Relaxed structures: F-43m CdS(110) on Pnma LaYO3(001)

2 cells of CdS(110) on 1 of LaYO3(001), with [001] along [100]; the film is strained by +3.6% and +2.4% in the plane and −3.2% along its normal. The learned potential PET-MAD placed the film on the substrate, for up to three pairs of terminations. DFT then relaxed up to 6 Å on each side of the interface, with the rest of the substrate held and the rest of the film rigid, and the same atoms of each slab alone.

The interface (22 Cd, 14 La, 42 O, 22 S and 14 Y atoms), relaxed in r2SCAN+rVV10:
114
Lattice="6.0746 0 0 0 8.4871 0 0 0 56" pbc="T T F"
O 2.26 0.183 7.544
O 2.263 4.059 7.548
O 0.551 6.366 7.956
La 2.94 6.367 8.071
La 3.257 2.121 8.251
Y 0.226 4.265 8.406
Y 0.224 8.466 8.407
O 5.654 2.121 8.548
O 4.309 4.893 9.444
O 4.305 7.842 9.438
O 1.014 4.527 10.364
O 1.011 8.207 10.364
O 2.721 2.122 10.49
La 5.748 6.364 11.126
Y 3.072 4.263 11.221
Y 3.071 8.466 11.222
La 0.363 2.122 11.401
O 3.391 6.366 12.006
O 4.896 0.587 12.379
O 4.896 3.657 12.379
O 1.859 0.587 13.061
O 1.859 3.657 13.061
O 0.364 6.365 13.423
La 3.339 2.122 14.094
Y 0 0 14.187
Y 0 4.244 14.187
La 2.735 6.365 14.28
O 5.711 2.122 14.951
O 4.215 4.83 15.313
O 4.215 7.901 15.313
O 1.178 4.83 15.995
O 1.178 7.901 15.995
O 2.674 2.122 16.357
La 5.772 6.365 17.028
Y 3.037 0 17.121
Y 3.037 4.244 17.121
La 0.302 2.122 17.214
O 3.401 6.365 17.884
O 4.896 0.587 18.247
O 4.896 3.657 18.247
O 1.859 0.587 18.928
O 1.859 3.657 18.928
O 0.364 6.365 19.291
La 3.339 2.122 19.961
Y 0 0 20.055
Y 0 4.244 20.055
La 2.735 6.365 20.148
O 5.711 2.122 20.818
O 4.215 4.83 21.181
O 4.215 7.901 21.181
O 1.244 4.841 21.821
O 1.242 7.903 21.842
O 2.705 2.113 22.258
La 5.765 6.365 22.853
Y 3.061 0.005 23.048
La 0.351 2.111 23.023
Y 3.044 4.232 23.018
O 5.139 0.305 23.838
O 5.098 3.88 23.805
O 3.38 6.351 23.812
O 1.803 3.567 24.853
O 1.97 0.584 24.975
O 0.384 6.34 25.262
Y 5.862 4.241 25.758
Y 5.965 8.478 25.777
La 2.752 6.333 26.059
O 5.346 2.086 26.356
La 2.955 2.271 26.359
O 3.922 4.49 26.711
O 4.314 7.72 27.006
S 1.249 0.09 28.329
S 1.016 4.46 28.337
Cd 5.47 6.546 28.415
Cd 5.847 2.171 28.528
S 4.068 2.218 30.291
Cd 2.639 4.359 30.286
Cd 2.698 0.04 30.374
S 4.088 6.422 30.5
S 1.062 0.096 32.347
Cd 5.664 2.203 32.335
S 1.084 4.285 32.333
Cd 5.769 6.422 32.413
Cd 2.652 0.068 34.351
S 4.104 2.19 34.35
Cd 2.652 4.311 34.351
S 4.104 6.434 34.35
S 1.067 0.068 36.357
Cd 5.689 2.19 36.358
S 1.067 4.312 36.357
Cd 5.689 6.433 36.358
Cd 2.652 0.068 38.364
S 4.104 2.19 38.363
Cd 2.652 4.311 38.364
S 4.104 6.434 38.363
S 1.067 0.068 40.37
Cd 5.689 2.19 40.371
S 1.067 4.312 40.37
Cd 5.689 6.433 40.371
Cd 2.652 0.068 42.377
S 4.104 2.19 42.376
Cd 2.652 4.311 42.377
S 4.104 6.434 42.376
Cd 5.729 2.203 44.322
Cd 5.729 6.447 44.322
S 1.103 0.082 44.406
S 1.103 4.325 44.406
S 4.137 2.217 46.35
S 4.137 6.46 46.35
Cd 2.697 0.095 46.483
Cd 2.697 4.338 46.483
Cd 0.062 2.222 47.867
Cd 0.062 6.465 47.867
S 1.176 0.099 48.481
S 1.176 4.342 48.481

The strained slab of F-43m CdS(110) alone (22 Cd and 22 S atoms), relaxed in r2SCAN+rVV10:
44
Lattice="6.0746 0 0 0 8.4871 0 0 0 33.6" pbc="T T F"
S 1.116 0.068 6.684
S 1.114 4.311 6.685
Cd 0.003 2.191 7.298
Cd 0.004 6.435 7.299
Cd 2.64 0.063 8.681
Cd 2.64 4.307 8.681
S 4.078 2.185 8.815
S 4.079 6.429 8.815
S 1.048 0.05 10.759
Cd 5.673 2.171 10.84
S 1.047 4.293 10.758
Cd 5.673 6.414 10.84
Cd 2.595 0.034 12.787
S 4.047 2.156 12.785
Cd 2.595 4.278 12.787
S 4.047 6.4 12.785
S 1.01 0.035 14.792
Cd 5.632 2.156 14.793
S 1.01 4.278 14.792
Cd 5.632 6.4 14.793
Cd 2.595 0.034 16.799
S 4.047 2.156 16.798
Cd 2.595 4.278 16.799
S 4.047 6.4 16.798
S 1.01 0.035 18.805
Cd 5.632 2.156 18.806
S 1.01 4.278 18.805
Cd 5.632 6.4 18.806
Cd 2.595 0.034 20.812
S 4.047 2.156 20.811
Cd 2.595 4.278 20.812
S 4.047 6.4 20.811
S 1.046 0.048 22.841
Cd 5.672 2.17 22.757
S 1.046 4.292 22.841
Cd 5.672 6.413 22.757
S 4.08 2.183 24.785
S 4.08 6.427 24.785
Cd 2.64 0.061 24.919
Cd 2.64 4.305 24.919
Cd 0.005 2.188 26.302
Cd 0.005 6.432 26.302
S 1.119 0.065 26.916
S 1.119 4.309 26.916
